Relaxed structures from a DFT study of these cases:
- an O vacancy with added NH near the interface of amorphous Al2O3 on amorphous In3GaZn2O8
- an O vacancy near the interface of amorphous Al2O3 on amorphous In3GaZn2O8

They can include metastable forms and reference structures, such as a clean host or a free molecule. Learned potentials proposed many of the starting structures, and made any amorphous part.

A periodic cell (Al52Ga10HIn30NO157Zn20, charge +3, net moment 1 μB), relaxed in r2SCAN:
271
Lattice="11 0 0 0 11 0 0 0 26.1985" pbc="T T T"
O 0.331 10.074 0.228
O 7.538 9.478 0.267
In 8.239 3.515 0.413
In 2.554 3.751 0.638
O 5.544 7.153 0.617
Zn 6.921 0.236 0.814
Zn 3.6 0.343 0.781
O 9.23 5.178 1.018
Ga 5.731 5.269 1.043
In 3.478 7.453 1.11
In 9.4 9.129 1.081
O 5.99 3.203 1.165
O 1.332 7.742 1.187
O 3.855 5.216 1.426
In 0.082 6.055 1.412
Zn 0.05 2.464 1.623
O 9.19 2.238 1.729
O 3.278 9.674 1.74
O 3.301 2.049 1.923
Zn 1.345 9.724 1.958
O 1.054 3.992 2.298
O 9.433 7.509 2.417
O 5.834 0.115 2.452
O 0.861 0.816 2.552
O 8.845 10.534 2.586
Zn 8.447 5.751 2.698
In 5.33 2.135 2.792
O 6.518 5.627 2.768
O 3.979 7.259 3.182
Zn 4.109 5.177 3.408
Ga 10.328 0.142 3.471
Ga 2.326 1.561 3.461
Zn 8.873 2.755 3.535
In 4.303 9.481 3.548
O 0.558 6.537 3.642
O 0.225 9.469 3.627
O 7.168 1.984 3.941
O 9.433 4.531 4.018
Ga 10.187 7.769 4.113
In 7.261 10.713 4.127
O 4.68 3.518 4.238
Zn 2.316 7.135 4.241
O 3.494 0.362 4.28
In 0.629 4.462 4.323
O 6.145 8.945 4.259
In 6.373 6.896 4.541
O 10.066 1.523 4.624
O 2.643 5.314 4.839
O 1.759 2.583 4.905
O 8.519 7.14 5.016
O 2.958 8.712 5.203
Zn 1.2 9.514 5.319
In 6.319 2.87 5.624
O 8.787 10.191 5.604
O 6.827 4.983 5.686
O 10.831 8.15 5.916
Zn 4.262 0.496 6.022
O 6.29 0.522 5.957
In 8.935 5.051 6.032
In 3.154 3.853 6.115
O 0.075 4.83 6.345
O 5.222 6.975 6.331
In 9.166 1.066 6.459
Zn 1.175 1.573 6.502
O 4.5 2.363 6.63
O 8.17 2.971 6.756
In 8.828 8.426 6.796
O 1.351 10.648 6.825
Zn 0.373 6.588 7.024
In 3.849 8.248 7.08
Zn 5.867 5.468 7.311
O 4.294 10.296 7.631
O 10.675 1.693 7.68
O 9.34 6.486 7.658
O 2.099 2.885 7.751
O 1.771 7.781 7.866
In 6.408 10.793 7.937
O 7.162 8.807 8.024
O 4.172 4.721 8.092
Ga 0.916 9.495 8.15
O 8.299 0.595 8.36
In 3.999 2.575 8.673
In 7.783 2.79 8.831
O 10.154 9.268 8.787
O 5.922 1.71 8.923
O 6.838 4.822 8.945
In 0.407 3.016 9.059
Zn 8.649 5.616 9.225
O 4.299 7.995 9.268
O 9.512 3.88 9.677
Zn 2.321 7.527 9.784
O 1.76 9.729 9.807
In 3.865 10.139 9.772
In 6.532 8.159 9.867
In 9.344 0.094 10.047
In 4.826 5.243 10.01
O 3.215 1.154 10.059
Ga 10.096 8.12 10.288
O 5.947 10.178 10.291
O 8.48 7.212 10.417
O 10.821 1.453 10.528
O 1.848 3.7 10.532
O 0.5 6.979 10.477
Zn 1.424 0.427 10.73
O 4.656 3.288 10.74
O 7.988 1.675 10.838
Zn 6.025 1.678 10.889
O 3.139 6.231 11.147
O 5.988 6.529 11.167
Ga 3.061 2.589 11.487
O 9.856 9.548 11.513
In 1.218 5.392 11.605
In 9.344 2.915 11.759
O 3.608 9.48 11.957
Zn 7.85 6.366 12.145
In 4.468 7.514 12.261
Zn 5.488 10.339 12.344
O 2.082 1.294 12.385
O 10.803 4.156 12.444
H 5.41 3.648 12.542
O 7.898 4.461 12.536
O 5.322 1.2 12.629
O 6.156 8.642 12.774
O 3.632 3.763 13.208
Ga 9.89 8.932 13.279
O 9.99 1.556 13.416
N 4.973 3.821 13.458
O 8.619 7.579 13.491
O 0.606 8.276 13.645
In 2.403 9.436 13.628
Ga 0.821 1.405 13.692
O 1.183 5.591 13.992
O 3.413 7.348 14.008
Al 0.059 4.215 14.172
Zn 3.186 5.36 14.249
Ga 5.995 1.542 14.286
Al 7.865 4.216 14.261
O 7.554 2.503 14.546
In 7.105 8.675 14.596
O 1.247 10.877 14.59
O 1.053 2.901 14.72
O 9.376 9.909 14.803
O 6.456 10.715 14.789
O 9.516 4.638 14.908
Al 0.763 7.058 14.932
In 9.105 1.092 15.288
O 7.224 5.572 15.27
O 3.045 9.336 15.641
O 10.222 7.25 15.789
Al 8.899 6.062 15.935
Al 3.654 7.636 15.95
O 5.624 7.669 15.908
O 5.233 1.587 16.004
O 4.023 5.764 15.976
O 1.912 6.862 16.213
Al 9.776 8.947 16.298
Al 1.83 10.493 16.299
O 2.938 3.54 16.433
Al 5.761 5.818 16.369
Al 6.171 0.13 16.527
Al 1.256 2.672 16.547
O 10.385 2.132 16.64
O 8.089 8.349 16.572
Al 2.318 5.177 16.818
O 7.905 0.369 16.894
O 2.024 1.125 16.875
O 0.28 9.694 16.939
Al 4.486 2.895 16.988
O 0.589 4.363 16.982
O 5.744 4.157 17.174
Al 9.817 3.626 17.447
O 8.857 5.163 17.446
O 5.475 9.785 17.385
Al 6.533 8.226 17.491
O 8.066 2.888 17.852
O 6.603 6.392 17.934
O 3.823 7.749 17.881
Al 7.261 4.447 18.101
O 2.589 10.233 18.17
Al 7.94 1.26 18.433
Al 4.085 9.395 18.401
O 4.178 2.033 18.475
O 2.498 5.328 18.541
Al 2.514 1.133 18.731
Al 0.817 9.63 18.695
O 1.406 2.611 18.786
Al 2.693 6.985 19.026
O 6.429 0.607 19.101
O 10.199 3.523 19.227
Al 1.092 4.391 19.221
O 1.311 8.019 19.192
O 6.813 8.539 19.232
O 10.136 9.118 19.289
O 9.341 0.913 19.43
O 0.814 0.238 19.547
O 0.003 5.777 19.476
Al 10.889 1.873 19.577
Al 7.19 6.806 19.706
O 7.496 4.771 19.852
Al 5.049 1.556 19.984
Al 9.407 5.068 20.025
Al 10.639 7.463 19.95
O 8.897 6.839 20.064
O 4.515 9.361 20.159
Al 6.358 9.974 20.318
Al 9.462 10.364 20.3
O 3.332 0.874 20.41
O 3.411 6.802 20.609
O 5.902 6.396 20.87
O 5.91 2.845 20.963
O 1.813 4.33 20.96
O 7.947 10.232 21.079
O 0.444 1.922 21.293
Al 6.101 4.646 21.341
O 5.564 0.377 21.371
Al 4.815 7.764 21.358
Al 0.949 0.207 21.495
O 2.051 9.829 21.55
Al 3.77 10.48 21.512
O 9.822 4.65 21.68
Al 2.926 5.515 21.706
O 0.132 7.441 21.658
O 10.402 10.423 21.758
O 6.166 8.795 21.965
Al 1.353 3.102 22.149
O 4.346 4.574 22.221
Al 6.495 1.684 22.314
Al 1.679 8.177 22.423
Al 0.097 5.775 22.582
O 3.608 8.326 22.608
O 8.155 2.289 22.701
Al 7.542 9.585 22.68
O 7.161 4.861 22.833
O 1.874 6.332 22.855
O 2.751 2.416 23.027
Al 8.784 4.078 22.998
O 3.971 10.933 23.308
O 1.001 0.434 23.444
O 0.629 4.069 23.374
Al 4.129 3.4 23.532
O 8.96 8.909 23.498
Al 10.429 10.013 23.459
O 7.007 0.092 23.576
O 5.571 2.386 23.696
O 9.811 5.89 23.827
Al 2.635 0.864 23.904
O 0.723 8.825 23.888
O 4.982 6.459 24.036
Al 6.522 5.77 24.238
Al 4.112 7.918 24.233
Al 8.521 1.503 24.28
Al 5.393 10.808 24.37
Al 9.219 7.385 24.452
O 9.816 0.331 24.594
O 9.313 3.354 24.621
O 5.357 9.104 24.835
O 7.521 7.117 24.86
Al 0.031 3.879 24.994
O 3.993 3.393 25.312
Al 0.509 0.622 25.388
O 2.787 8.042 25.367
O 2.325 0.619 25.579
Al 5.67 2.592 25.601
O 6.556 4.602 25.573
Al 0.997 8.413 25.644
O 7.437 1.782 25.673
O 10.243 7.766 25.835
Al 6.52 8.215 25.841
O 5.168 0.769 25.852
O 0.45 2.354 25.876
O 0.997 4.973 25.993

A periodic cell (Al52Ga10HIn30NO157Zn20, charge +2), relaxed in r2SCAN:
271
Lattice="11 0 0 0 11 0 0 0 26.1985" pbc="T T T"
O 0.359 10.13 0.2
In 8.297 3.502 0.303
O 7.517 9.452 0.269
In 2.543 3.772 0.617
O 5.572 7.119 0.633
Zn 6.852 0.197 0.822
Zn 3.542 0.386 0.765
O 9.251 5.174 1.016
Ga 5.737 5.231 1.06
In 3.492 7.46 1.097
In 9.385 9.156 1.121
O 5.956 3.179 1.165
O 1.341 7.774 1.183
O 3.856 5.22 1.433
In 0.105 6.073 1.427
Zn 0.054 2.483 1.572
O 9.184 2.29 1.727
O 3.28 9.713 1.728
O 3.302 2.074 1.923
Zn 1.34 9.745 1.947
O 1.036 4.017 2.282
O 9.423 7.514 2.445
O 5.846 0.117 2.487
O 0.86 0.848 2.555
O 8.857 10.574 2.596
Zn 8.457 5.731 2.695
In 5.329 2.141 2.825
O 6.525 5.62 2.789
O 3.967 7.3 3.165
Zn 4.138 5.213 3.412
Ga 10.349 0.15 3.504
Ga 2.343 1.568 3.459
Zn 8.877 2.768 3.541
In 4.314 9.507 3.543
O 0.579 6.556 3.639
O 0.244 9.483 3.633
O 7.172 2.002 3.958
O 9.444 4.54 4.035
Ga 10.191 7.767 4.14
In 7.284 10.722 4.17
O 3.569 0.42 4.284
O 4.717 3.556 4.26
In 0.656 4.481 4.323
Zn 2.338 7.164 4.274
O 6.154 8.956 4.272
O 10.048 1.535 4.635
In 6.428 6.912 4.569
O 2.667 5.329 4.824
O 1.79 2.606 4.885
O 8.543 7.158 5.062
O 2.985 8.755 5.221
Zn 1.209 9.507 5.352
O 8.843 10.179 5.611
In 6.364 2.893 5.666
O 6.864 5.013 5.726
O 10.861 8.143 5.917
Zn 4.342 0.523 6.049
O 6.391 0.54 6.02
In 3.221 3.88 6.108
In 8.979 5.056 6.072
O 0.123 4.864 6.338
O 5.187 6.96 6.302
In 9.156 1.055 6.489
Zn 1.214 1.61 6.482
O 4.557 2.387 6.654
O 8.2 2.99 6.793
O 1.253 10.69 6.829
In 8.883 8.443 6.883
Zn 0.427 6.609 7.06
In 3.918 8.317 7.127
Zn 5.881 5.513 7.335
O 10.689 1.878 7.552
O 4.322 10.359 7.64
O 2.14 2.894 7.695
O 9.402 6.479 7.678
O 1.822 7.82 7.864
In 6.454 10.804 8.034
O 4.209 4.743 8.097
O 7.191 8.79 8.07
Ga 0.955 9.522 8.196
O 8.386 0.605 8.426
In 4.014 2.6 8.718
O 10.208 9.226 8.808
O 5.968 1.77 8.942
In 7.817 2.816 8.892
O 6.872 4.863 8.924
In 0.407 3.073 9.033
Zn 8.673 5.666 9.262
O 4.381 8.101 9.272
O 9.527 3.928 9.707
Zn 2.367 7.576 9.796
O 1.823 9.746 9.827
In 3.954 10.182 9.892
In 6.588 8.249 10.009
O 3.247 1.172 10.056
In 4.897 5.231 10.054
In 9.298 0.13 10.221
O 6.07 10.303 10.235
Ga 10.21 8.107 10.34
O 1.866 3.699 10.367
O 8.554 7.254 10.438
O 10.842 1.479 10.453
O 0.605 6.961 10.567
Zn 1.456 0.48 10.685
O 4.673 3.298 10.781
Zn 6.026 1.626 10.932
O 8.015 1.768 10.895
O 3.26 6.323 11.042
O 6.058 6.518 11.188
Ga 3.036 2.684 11.56
O 9.931 9.55 11.557
In 1.493 5.314 11.669
In 9.419 3.036 11.817
O 3.719 9.533 12.016
Zn 7.926 6.394 12.141
In 4.511 7.481 12.337
O 2.071 1.285 12.361
O 8.004 4.518 12.544
O 10.883 4.352 12.554
O 6.256 8.624 12.645
O 5.286 1.242 12.66
O 2.837 4.063 12.84
Zn 5.473 10.369 12.809
H 5.456 4.072 12.869
O 9.977 1.502 13.299
Ga 9.938 8.927 13.329
O 8.68 7.566 13.511
Ga 0.799 1.382 13.648
In 2.405 9.409 13.626
O 0.605 8.191 13.728
N 5.564 4.009 13.884
O 3.367 7.507 14.009
Ga 5.808 2.121 14.18
Al 0.044 4.249 14.297
Al 7.627 4.271 14.259
Zn 3.693 4.511 14.419
O 7.609 2.494 14.545
In 7.128 8.55 14.581
O 6.312 10.487 14.646
O 1.196 10.84 14.551
O 0.868 2.793 14.793
O 1.213 5.452 14.776
O 9.384 9.926 14.815
O 9.432 4.572 14.963
Al 0.763 7.107 15.129
In 9.07 1.109 15.215
O 7.249 5.699 15.351
O 3.098 9.452 15.664
O 5.164 1.621 15.885
O 3.972 5.8 15.882
O 10.169 7.266 15.92
Al 3.644 7.7 15.878
O 5.594 7.699 15.903
Al 8.932 5.977 15.982
Al 6.067 0.104 16.262
O 2.915 3.555 16.263
Al 9.713 8.984 16.339
Al 1.793 10.5 16.258
Al 5.712 5.872 16.366
O 1.934 7.128 16.419
Al 1.152 2.616 16.579
Al 2.171 5.252 16.552
O 8.025 8.488 16.623
O 10.296 2.038 16.729
O 7.753 0.415 16.775
O 2.022 1.119 16.856
Al 4.434 2.895 16.95
O 0.252 9.72 16.939
O 5.68 4.182 17.146
O 0.501 4.28 17.113
O 5.454 9.883 17.375
Al 9.706 3.55 17.482
O 8.826 5.134 17.528
Al 6.47 8.295 17.484
O 7.96 2.873 17.877
O 6.566 6.411 17.946
O 3.923 7.783 17.873
Al 7.191 4.457 18.101
O 2.553 10.237 18.205
O 2.453 5.317 18.341
Al 7.858 1.208 18.357
O 4.147 2.03 18.436
Al 4.075 9.437 18.372
Al 2.485 1.109 18.706
Al 0.796 9.612 18.677
O 1.354 2.552 18.756
Al 2.675 6.971 18.841
Al 1.069 4.375 19.051
O 6.417 0.595 19.195
O 1.285 7.992 19.168
O 6.771 8.565 19.239
O 10.111 3.475 19.267
O 10.107 9.091 19.273
O 9.276 0.86 19.373
O 10.985 5.732 19.517
O 0.757 0.203 19.564
Al 10.829 1.838 19.555
Al 7.16 6.83 19.674
Al 5.014 1.556 19.946
O 7.434 4.763 19.864
Al 10.619 7.44 19.906
Al 9.363 5.038 20.023
O 8.873 6.821 20.038
O 4.49 9.399 20.157
Al 6.337 10.003 20.32
Al 9.428 10.339 20.283
O 3.309 0.89 20.391
O 3.403 6.788 20.459
O 1.836 4.278 20.829
O 5.847 2.865 20.928
O 5.888 6.423 20.866
O 7.928 10.201 21.107
O 0.404 1.907 21.281
Al 6.064 4.674 21.297
Al 4.763 7.783 21.262
O 5.513 0.392 21.422
Al 0.91 0.194 21.476
Al 2.913 5.499 21.543
Al 3.751 10.509 21.501
O 0.094 7.446 21.633
O 2.044 9.836 21.563
O 9.711 4.686 21.736
O 10.377 10.393 21.749
O 6.108 8.79 21.967
Al 1.372 3.098 22.062
O 4.315 4.595 22.177
Al 6.386 1.739 22.256
Al 1.674 8.172 22.394
Al 0.09 5.756 22.553
O 3.586 8.24 22.58
O 8.084 2.149 22.7
O 1.865 6.316 22.703
Al 7.522 9.494 22.671
O 7.114 4.788 22.812
Al 8.67 3.879 22.917
O 2.758 2.405 22.971
O 0.67 4.074 23.292
O 3.919 10.891 23.331
Al 10.429 9.979 23.449
O 0.969 0.424 23.452
Al 4.099 3.433 23.51
O 8.964 8.855 23.481
O 5.54 2.393 23.683
O 6.997 10.963 23.657
Al 2.605 0.886 23.891
O 0.722 8.795 23.874
O 10.117 5.975 23.996
O 4.979 6.381 24.106
Al 8.306 1.194 24.233
Al 6.533 5.713 24.237
Al 4.103 7.845 24.206
Al 5.34 10.732 24.382
Al 9.272 7.38 24.492
O 9.765 0.276 24.573
O 9.263 3.529 24.557
O 7.555 7.062 24.84
O 5.34 9.03 24.831
Al 10.968 4.081 24.898
Al 0.453 0.702 25.35
O 3.979 3.405 25.292
O 2.783 8.023 25.348
O 2.282 0.775 25.578
Al 5.647 2.589 25.602
O 6.565 4.556 25.578
Al 0.996 8.443 25.647
O 7.415 1.749 25.661
O 5.14 0.742 25.837
O 0.316 2.446 25.808
Al 6.532 8.161 25.828
O 10.226 7.845 25.892
O 1.032 5.023 25.981

A periodic cell (Al52Ga10HIn30NO157Zn20, charge +4), relaxed in r2SCAN:
271
Lattice="11 0 0 0 11 0 0 0 26.1985" pbc="T T T"
O 0.317 10.047 0.236
O 7.527 9.457 0.29
In 8.221 3.512 0.391
O 5.437 7.103 0.406
In 2.533 3.716 0.612
Zn 6.907 0.229 0.789
Zn 3.607 0.31 0.751
O 9.164 5.194 0.994
Ga 5.692 5.259 0.985
O 6.011 3.228 1.129
In 3.435 7.424 1.122
In 9.396 9.116 1.088
O 1.306 7.721 1.195
O 3.826 5.191 1.402
In 0.042 6.036 1.409
Zn 0.04 2.434 1.618
O 9.18 2.232 1.7
O 3.265 9.651 1.728
O 3.294 2.025 1.892
Zn 1.333 9.711 1.963
O 1.025 3.973 2.292
O 5.822 0.112 2.429
O 9.412 7.496 2.42
O 0.851 0.794 2.546
O 8.835 10.527 2.586
In 5.33 2.134 2.747
O 6.467 5.685 2.707
Zn 8.402 5.75 2.689
O 3.973 7.241 3.172
Ga 2.321 1.547 3.438
Zn 4.103 5.164 3.381
Ga 10.317 0.127 3.477
Zn 8.864 2.743 3.508
In 4.281 9.472 3.54
O 0.532 6.522 3.645
O 0.208 9.452 3.63
O 7.155 1.977 3.915
O 9.393 4.528 4.003
Ga 10.164 7.755 4.117
In 7.247 10.706 4.111
O 4.669 3.501 4.197
Zn 2.296 7.118 4.23
O 3.475 0.345 4.269
In 0.595 4.446 4.311
O 6.121 8.943 4.253
In 6.341 6.895 4.542
O 10.042 1.517 4.616
O 2.625 5.297 4.81
O 1.736 2.559 4.882
O 8.489 7.133 5.017
O 2.94 8.691 5.19
Zn 1.184 9.495 5.317
In 6.307 2.87 5.59
O 8.761 10.182 5.605
O 6.787 4.982 5.677
O 10.805 8.139 5.923
Zn 4.259 0.481 6
O 6.285 0.525 5.953
In 8.902 5.049 6.022
In 3.123 3.826 6.067
O 0.04 4.811 6.337
O 5.211 6.976 6.349
In 9.123 1.066 6.447
Zn 1.161 1.54 6.483
O 4.491 2.36 6.59
O 8.139 2.977 6.757
In 8.8 8.419 6.801
O 1.355 10.622 6.828
Zn 0.343 6.569 7.02
In 3.821 8.238 7.076
Zn 5.838 5.455 7.321
O 4.283 10.287 7.618
O 10.656 1.657 7.655
O 2.075 2.886 7.713
O 9.302 6.472 7.659
O 1.753 7.759 7.857
In 6.386 10.791 7.933
O 4.156 4.707 8.126
O 7.149 8.815 8.052
Ga 0.882 9.468 8.139
O 8.263 0.614 8.363
In 3.991 2.572 8.612
In 7.749 2.793 8.836
O 10.122 9.266 8.783
O 5.883 1.713 8.949
In 0.35 3.021 8.999
O 6.8 4.813 8.972
Zn 8.616 5.619 9.238
O 4.273 7.997 9.29
O 9.477 3.876 9.678
Zn 2.297 7.505 9.778
O 1.729 9.682 9.806
In 3.826 10.13 9.751
O 3.096 1.133 9.93
In 6.51 8.165 9.889
In 9.307 0.097 10.045
In 4.802 5.211 10.049
Ga 10.063 8.127 10.293
O 5.904 10.204 10.298
O 0.465 6.979 10.45
O 8.45 7.211 10.439
O 10.796 1.454 10.512
O 1.754 3.736 10.483
Zn 1.328 0.337 10.732
O 4.565 3.242 10.808
Zn 6.006 1.633 10.911
O 7.965 1.683 10.851
O 3.111 6.221 11.176
O 5.957 6.526 11.194
Ga 2.911 2.506 11.262
O 9.842 9.56 11.515
In 1.16 5.418 11.605
In 9.33 2.91 11.779
O 3.587 9.538 11.955
Zn 7.829 6.386 12.191
In 4.445 7.566 12.237
O 2.076 1.294 12.344
Zn 5.454 10.37 12.345
O 10.741 4.206 12.465
H 5.517 3.392 12.578
O 7.856 4.479 12.601
O 5.41 1.228 12.73
O 6.139 8.687 12.789
O 4.027 4.196 13.237
Ga 9.886 8.948 13.296
O 10.03 1.585 13.421
N 5.211 3.908 13.432
O 8.597 7.609 13.518
O 0.623 8.319 13.626
Ga 0.854 1.446 13.699
In 2.424 9.478 13.67
O 1.178 5.644 13.949
O 3.453 7.45 14.023
Al 0.056 4.258 14.192
Al 7.887 4.225 14.342
Zn 3.113 5.548 14.344
Ga 6.105 1.402 14.421
O 7.603 2.491 14.567
In 7.083 8.717 14.634
O 1.284 10.934 14.615
O 1.146 2.975 14.663
O 9.397 9.925 14.816
Al 0.771 7.11 14.925
O 9.535 4.68 14.976
O 6.5 10.692 15.016
In 9.179 1.106 15.312
O 7.232 5.595 15.313
O 3.065 9.379 15.681
O 10.263 7.31 15.784
O 5.641 7.696 15.947
O 4.051 5.815 16.02
Al 8.869 6.213 15.994
Al 3.687 7.696 16.013
O 5.276 1.614 16.075
O 1.946 6.877 16.177
Al 9.792 8.991 16.328
Al 1.855 10.535 16.341
O 2.984 3.593 16.425
Al 5.776 5.834 16.406
Al 1.322 2.716 16.517
O 10.482 2.2 16.587
O 8.136 8.235 16.586
Al 6.25 0.253 16.856
O 8.098 0.321 16.937
O 2.064 1.17 16.892
Al 2.365 5.224 16.873
Al 4.507 2.917 17.034
O 0.656 4.413 16.967
O 0.309 9.718 16.963
O 5.774 4.168 17.188
Al 9.901 3.73 17.369
O 8.925 5.272 17.483
Al 6.55 8.221 17.526
O 5.527 9.776 17.472
O 8.189 2.969 17.662
O 3.835 7.762 17.926
O 6.619 6.378 17.956
Al 7.328 4.472 18.055
O 2.598 10.253 18.184
Al 8.06 1.391 18.358
Al 4.1 9.415 18.435
O 4.089 2.131 18.529
O 2.543 5.364 18.597
O 6.381 0.973 18.662
Al 0.858 9.623 18.723
Al 2.515 1.163 18.768
O 1.411 2.634 18.824
O 10.205 3.543 19.181
Al 2.791 7.002 19.16
Al 1.138 4.401 19.253
O 1.373 8.018 19.266
O 6.824 8.473 19.27
O 10.17 9.109 19.288
O 0.796 0.259 19.544
O 9.314 0.956 19.49
O 0.047 5.777 19.505
Al 10.883 1.905 19.574
Al 7.214 6.757 19.716
O 7.54 4.714 19.823
Al 5.086 1.542 19.909
Al 9.44 5.053 20.005
Al 10.659 7.456 19.965
O 8.92 6.814 20.075
O 4.507 9.38 20.159
Al 9.436 10.35 20.275
O 3.374 0.815 20.423
Al 6.293 9.7 20.487
O 3.498 6.747 20.753
O 5.919 2.828 20.945
O 5.984 6.316 20.917
O 1.817 4.301 20.991
O 7.949 10.053 21.048
O 5.785 0.367 21.169
O 0.397 1.924 21.301
Al 6.172 4.574 21.306
Al 0.884 0.208 21.475
O 1.935 9.794 21.505
Al 3.661 10.327 21.47
O 9.847 4.627 21.67
O 0.109 7.422 21.688
Al 2.918 5.446 21.77
Al 4.909 7.447 21.818
O 10.336 10.44 21.765
O 6.165 8.733 22.069
Al 6.555 1.65 22.234
Al 1.323 3.076 22.161
O 4.355 4.526 22.284
Al 1.646 8.161 22.432
Al 0.085 5.757 22.587
O 3.544 8.448 22.634
O 8.183 2.29 22.69
Al 7.595 9.552 22.703
O 7.179 4.824 22.823
O 1.865 6.322 22.88
O 2.712 2.359 23.014
Al 8.816 4.085 23.009
O 4.015 10.95 23.198
O 0.98 0.392 23.422
O 0.63 4.059 23.389
O 7.055 0.073 23.544
Al 4.128 3.277 23.494
O 8.988 8.888 23.538
Al 10.44 10.011 23.46
O 5.069 6.708 23.593
O 5.568 2.258 23.655
Al 2.629 0.788 23.845
O 9.768 5.853 23.816
O 0.717 8.811 23.905
Al 6.485 5.8 24.142
Al 8.532 1.493 24.264
Al 4.084 8.048 24.256
Al 5.414 10.891 24.309
Al 9.205 7.352 24.463
O 9.825 0.326 24.61
O 9.33 3.329 24.636
O 7.48 7.123 24.823
O 5.342 9.184 24.848
Al 0.044 3.84 25.004
O 3.982 3.349 25.273
Al 0.524 0.587 25.387
O 2.768 7.996 25.376
O 2.344 0.511 25.523
O 6.433 4.622 25.47
O 7.429 1.788 25.644
Al 5.669 2.593 25.566
Al 0.972 8.387 25.653
O 5.171 0.778 25.841
O 10.227 7.724 25.848
Al 6.503 8.24 25.813
O 0.52 2.325 25.879
O 0.973 4.96 26
